Relaxed structures: La2RuIr3

Films of La2RuIr3 with (10-10) faces were cut to different thicknesses. Each has the bulk's composition, and bare surfaces. Indices refer to the conventional cell of the ordered crystal (P63/mmc). The in-plane lattice was held at the bulk's, and all atoms relaxed.

La2RuIr3 (P63/mmc), relaxed in PBEsol:
{"group": "P6_3/mmc", "cell": {"a": 5.41, "c": 8.75}, "sites": [["Ir", "6h", 0.1667, 0.3335, 0.75], ["La", "4f", "1/3", "2/3", 0.0689], ["Ru", "2a", 0, 0, 0]]}

The (10-10) surface of La2RuIr3 (P63/mmc), 4.7 Å film, relaxed in r2SCAN:
12
Lattice="5.4534 0 0 0 8.8423 0 0 0 16.125" pbc="T T F"
La 0 0.34 6.329
La 0 4.081 6.329
Ir 2.727 2.211 6.471
Ir 1.293 6.632 7.54
Ir 4.16 6.632 7.54
Ru 2.727 0 8.063
Ru 2.727 4.421 8.063
Ir 1.293 2.211 8.585
Ir 4.16 2.211 8.585
Ir 2.727 6.632 9.654
La 0 4.761 9.796
La 0 8.502 9.796

The (10-10) surface of La2RuIr3 (P63/mmc), 4.7 Å film, relaxed in PBEsol:
12
Lattice="5.4101 0 0 0 8.7505 0 0 0 16.125" pbc="T T F"
La 0 0.361 6.352
La 0 4.014 6.352
Ir 2.705 2.188 6.489
Ir 1.284 6.563 7.524
Ir 4.126 6.563 7.524
Ru 2.705 0 8.063
Ru 2.705 4.375 8.063
Ir 1.284 2.188 8.601
Ir 4.126 2.188 8.601
Ir 2.705 6.563 9.636
La 0 4.736 9.773
La 0 8.389 9.773

The (10-10) surface of La2RuIr3 (P63/mmc), 9.4 Å film, relaxed in r2SCAN:
24
Lattice="5.4534 0 0 0 8.8423 0 0 0 20.8103" pbc="T T F"
La 0 0.351 6.346
La 0 4.071 6.346
Ir 2.727 2.211 6.501
Ir 1.396 6.632 7.433
Ir 4.057 6.632 7.433
Ru 2.727 0.058 7.868
Ru 2.727 4.363 7.868
Ir 1.343 2.211 8.732
Ir 4.11 2.211 8.732
La 0 5.006 9.646
La 0 8.257 9.646
Ir 2.727 6.632 9.74
Ir 0 2.211 11.071
La 2.727 0.585 11.164
La 2.727 3.836 11.164
Ir 1.383 6.632 12.078
Ir 4.07 6.632 12.078
Ru 0 4.479 12.942
Ru 0 8.784 12.942
Ir 1.331 2.211 13.377
Ir 4.123 2.211 13.377
Ir 0 6.632 14.309
La 2.727 4.772 14.464
La 2.727 8.492 14.464

The (10-10) surface of La2RuIr3 (P63/mmc), 9.4 Å film, relaxed in PBEsol:
24
Lattice="5.4101 0 0 0 8.7505 0 0 0 20.8103" pbc="T T F"
La 0 0.378 6.412
La 0 3.997 6.412
Ir 2.705 2.188 6.548
Ir 1.364 6.563 7.419
Ir 4.046 6.563 7.419
Ru 2.705 0.033 7.961
Ru 2.705 4.343 7.961
Ir 1.337 2.188 8.769
Ir 4.073 2.188 8.769
La 0 4.961 9.658
Ir 2.705 6.563 9.707
La 0 8.165 9.658
Ir 0 2.188 11.104
La 2.705 0.586 11.152
La 2.705 3.789 11.152
Ir 1.368 6.563 12.041
Ir 4.042 6.563 12.041
Ru 0 4.408 12.85
Ru 0 8.718 12.85
Ir 1.341 2.188 13.391
Ir 4.069 2.188 13.391
Ir 0 6.563 14.263
La 2.705 4.754 14.398
La 2.705 8.372 14.398

The (10-10) surface of La2RuIr3 (P63/mmc), 14.1 Å film, relaxed in r2SCAN:
36
Lattice="5.4534 0 0 0 8.8423 0 0 0 25.4956" pbc="T T F"
La 0 0.36 6.338
La 0 4.061 6.338
Ir 2.727 2.211 6.516
Ir 1.37 6.632 7.371
Ir 4.084 6.632 7.371
Ru 2.727 0.03 7.961
Ru 2.727 4.391 7.961
Ir 1.345 2.211 8.737
Ir 4.108 2.211 8.737
La 0 5.008 9.631
La 0 8.255 9.631
Ir 2.727 6.632 9.656
Ir 0 2.211 11.106
La 2.727 0.613 11.18
La 2.727 3.808 11.18
Ir 1.349 6.632 11.984
Ir 4.104 6.632 11.984
Ru 0 0 12.748
Ru 0 4.421 12.748
Ir 1.349 2.211 13.511
Ir 4.104 2.211 13.511
La 2.727 5.035 14.315
La 2.727 8.229 14.315
Ir 0 6.632 14.389
Ir 2.727 2.211 15.839
La 0 0.587 15.865
La 0 3.834 15.865
Ir 1.345 6.632 16.758
Ir 4.108 6.632 16.758
Ru 2.727 4.451 17.535
Ru 2.727 8.813 17.535
Ir 1.37 2.211 18.125
Ir 4.084 2.211 18.125
Ir 2.727 6.632 18.98
La 0 4.781 19.157
La 0 8.483 19.157

The (10-10) surface of La2RuIr3 (P63/mmc), 14.1 Å film, relaxed in PBEsol:
36
Lattice="5.4101 0 0 0 8.7505 0 0 0 25.4956" pbc="T T F"
La 0 0.379 6.417
La 0 3.996 6.417
Ir 2.705 2.188 6.564
Ir 1.349 6.563 7.396
Ir 4.061 6.563 7.396
Ru 2.705 0.02 8.025
Ru 2.705 4.356 8.025
Ir 1.337 2.188 8.778
Ir 4.073 2.188 8.778
La 0 4.958 9.666
Ir 2.705 6.563 9.668
La 0 8.167 9.666
Ir 0 2.188 11.127
La 2.705 0.608 11.194
La 2.705 3.768 11.194
Ir 1.345 6.563 11.986
Ir 4.066 6.563 11.986
Ru 0 0 12.748
Ru 0 4.375 12.748
Ir 1.345 2.188 13.51
Ir 4.066 2.188 13.51
La 2.705 4.983 14.302
La 2.705 8.143 14.302
Ir 0 6.563 14.369
La 0 0.583 15.829
Ir 2.705 2.188 15.828
La 0 3.792 15.829
Ir 1.337 6.563 16.717
Ir 4.073 6.563 16.717
Ru 2.705 4.395 17.471
Ru 2.705 8.731 17.471
Ir 1.349 2.188 18.099
Ir 4.061 2.188 18.099
Ir 2.705 6.563 18.931
La 0 4.754 19.079
La 0 8.372 19.079
